Relaxed crystal structures

Na3Ag2Br5 (I4/mmm), relaxed in HSEsol:
{"group": "I4/mmm", "cell": {"a": 4.11, "c": 29.032}, "sites": [["Na", "2a", 0, 0, 0], ["Na", "4e", 0, 0, 0.199], ["Ag", "4e", 0, 0, 0.401], ["Br", "2b", 0, 0, 0.5], ["Br", "4e", 0, 0, 0.0993], ["Br", "4e", 0, 0, 0.302]]}

CsAgBr2 (Cmcm), relaxed in HSEsol:
{"group": "Cmcm", "cell": {"a": 4.552, "b": 19.813, "c": 5.831}, "sites": [["Cs", "4c", 0, 0.4154, 0.25], ["Ag", "4c", 0, 0.2012, 0.25], ["Br", "4c", 0, 0.775, 0.25], ["Br", "4c", 0, 0.0689, 0.25]]}

RbAgBr3 (I4/mmm), no spin, relaxed in HSEsol:
{"group": "I4/mmm", "cell": {"a": 7.508, "c": 10.623}, "sites": [["Rb", "4d", 0, 0.5, 0.25], ["Ag", "2a", 0, 0, 0], ["Ag", "2b", 0, 0, 0.5], ["Br", "8h", 0.2441, 0.2441, 0], ["Br", "4e", 0, 0, 0.2618]]}

KAgBr3 (Pnma), relaxed in HSEsol:
{"group": "Pnma", "cell": {"a": 8.274, "b": 10.195, "c": 7.084}, "sites": [["K", "4c", 0.1078, 0.25, 0.4615], ["Ag", "4a", 0, 0, 0], ["Br", "4c", 0.0102, 0.25, 0.9203], ["Br", "8d", 0.1645, 0.5392, 0.7079]]}

Ag2PdBr6 (P-31m), relaxed in HSEsol:
{"group": "P-31m", "cell": {"a": 6.532, "c": 6.041}, "sites": [["Pd", "1a", 0, 0, 0], ["Ag", "2d", "1/3", "2/3", 0.5], ["Br", "6k", 0.3144, 0, 0.23]]}

Ag2PdBr6 (Pnnm), relaxed in HSEsol:
{"group": "Pnnm", "cell": {"a": 6.356, "b": 6.854, "c": 11.22}, "sites": [["Pd", "2a", 0, 0, 0], ["Ag", "4f", 0, 0.5, 0.1813], ["Br", "4g", 0.2266, 0.2876, 0], ["Br", "8h", 0.7817, 0.1556, 0.1544]]}

AgBr2 (C2/m), relaxed in HSEsol:
{"group": "C2/m", "cell": {"a": 7.527, "b": 3.728, "c": 6.47, "beta": 99.91}, "sites": [["Ag", "2a", 0, 0, 0], ["Br", "4i", 0.3452, 0, 0.7622]]}

AgAuBr4 (P-1), relaxed in HSEsol:
{"group": "P-1", "cell": {"a": 4.272, "b": 6.829, "c": 6.395, "alpha": 94.31, "beta": 98.44, "gamma": 85.64}, "sites": [["Au", "1a", 0, 0, 0], ["Ag", "1e", 0.5, 0.5, 0], ["Br", "2i", 0.3901, 0.8326, 0.2514], ["Br", "2i", 0.0602, 0.3025, 0.2222]]}

AgSbBr6 (R-3), relaxed in HSEsol:
{"group": "R-3", "cell": {"a": 6.686, "c": 18.282}, "sites": [["Sb", "3a", 0, 0, 0], ["Ag", "3b", 0, 0, 0.5], ["Br", "18f", 0.3173, 0.0069, 0.0806]]}

Ag2PdBr6 (C2/m), relaxed in HSEsol:
{"group": "C2/m", "cell": {"a": 7.723, "b": 11.259, "c": 6.797, "beta": 119.32}, "sites": [["Pd", "2a", 0, 0, 0], ["Ag", "4h", 0, 0.1654, 0.5], ["Br", "4i", 0.2341, 0, 0.8562], ["Br", "8j", 0.1992, 0.1563, 0.2742]]}

Ag2PdBr6 (R-3), relaxed in HSEsol:
{"group": "R-3", "cell": {"a": 6.826, "c": 17.816}, "sites": [["Pd", "3a", 0, 0, 0], ["Ag", "6c", 0, 0, 0.3089], ["Br", "18f", 0.2784, -0.0255, 0.0801]]}

Ag2PdBr6 (I4/m), relaxed in HSEsol:
{"group": "I4/m", "cell": {"a": 7.734, "c": 8.042}, "sites": [["Pd", "2a", 0, 0, 0], ["Ag", "4d", 0, 0.5, 0.25], ["Br", "4e", 0, 0, 0.3031], ["Br", "8h", 0.2956, 0.1151, 0]]}
